Relaxed point defects in Sr3CrN4 (Pbca)

Each is one defect in a periodic cell, named by the atoms that it adds and removes. Nearby atoms may have rearranged, and its site needn't be the most stable one. Unless it was free, the lattice is the bulk crystal's, which may come from another functional.

Cr in place of one Sr atom (Cr9N32Sr23, charge +3, atomic moments summing to 0.9 μB), loosely relaxed in r2SCAN:
64
Lattice="-9.559 0 0 0 0 -10.1703 0 -11.2277 0" pbc="T T T"
N -3.068 -5.278 -10.103
N -6.117 -2.446 -10.145
N -7.918 -0.199 -10.11
N -6.641 -6.257 -10.004
N -1.283 -3.071 -10.015
N -1.063 -10.542 -9.863
Sr -5.863 -9.644 -9.896
N -8.466 -8.522 -9.876
Sr -8.464 -4.12 -9.863
Cr -8.975 -10.187 -9.309
Cr -2.711 -9.921 -9.227
Cr -1.96 -4.388 -9.093
Sr -5.167 -4.439 -8.795
N -3.769 -11.181 -8.716
N -0.711 -5.482 -8.566
N -2.39 -8.909 -7.919
Sr -6.907 -1.311 -7.897
Sr -7.836 -6.905 -7.768
N -2.812 -3.788 -7.714
Sr -1.843 -1.438 -7.556
N -8.764 -10.533 -7.539
N -6.389 -8.918 -7.275
N -7.552 -3.69 -7.343
Sr -3.072 -6.636 -7.138
Sr -4.324 -10.001 -6.483
N -5.45 -5.425 -6.515
Cr -7.515 -9.767 -6.367
Sr -0.304 -4.452 -6.319
Cr -6.673 -4.338 -5.969
Sr -1.091 -9.596 -5.779
N -6.692 -10.975 -5.438
N -8.316 -8.69 -5.302
Sr -3.568 -3.896 -5.228
N -1.09 -2.369 -5.212
N -2.903 -0.308 -5.211
N -1.834 -5.922 -4.975
N -5.977 -3.094 -4.98
N -7.756 -5.222 -4.922
N -3.558 -8.187 -4.785
Sr -5.962 -7.239 -4.77
Sr -8.306 -1.759 -4.72
Cr -1.8 -1.178 -4.214
Cr -2.914 -6.809 -3.942
Sr -4.991 -1.085 -3.92
Sr -9.291 -6.85 -3.705
N -0.57 -0.043 -3.658
N -4.19 -5.711 -3.416
Sr -7.784 -10.061 -3.059
Sr -6.568 -4.354 -2.791
N -2.678 -1.87 -2.843
Sr -2.762 -9.755 -2.677
N -2.044 -7.354 -2.567
N -6.898 -7.802 -2.175
N -7.754 -2.021 -2.22
Sr -1.971 -4.418 -2.121
N -5.64 -0.24 -1.644
N -8.913 -6.058 -1.352
Sr -0.447 -1.177 -1.313
Sr -4.502 -6.893 -1.223
Cr -6.837 -1.266 -0.985
Cr -7.728 -7.151 -0.826
Sr -3.752 -1.662 -0.451
N -3.453 -9.056 -0.318
Sr -1.263 -7.378 -0.052
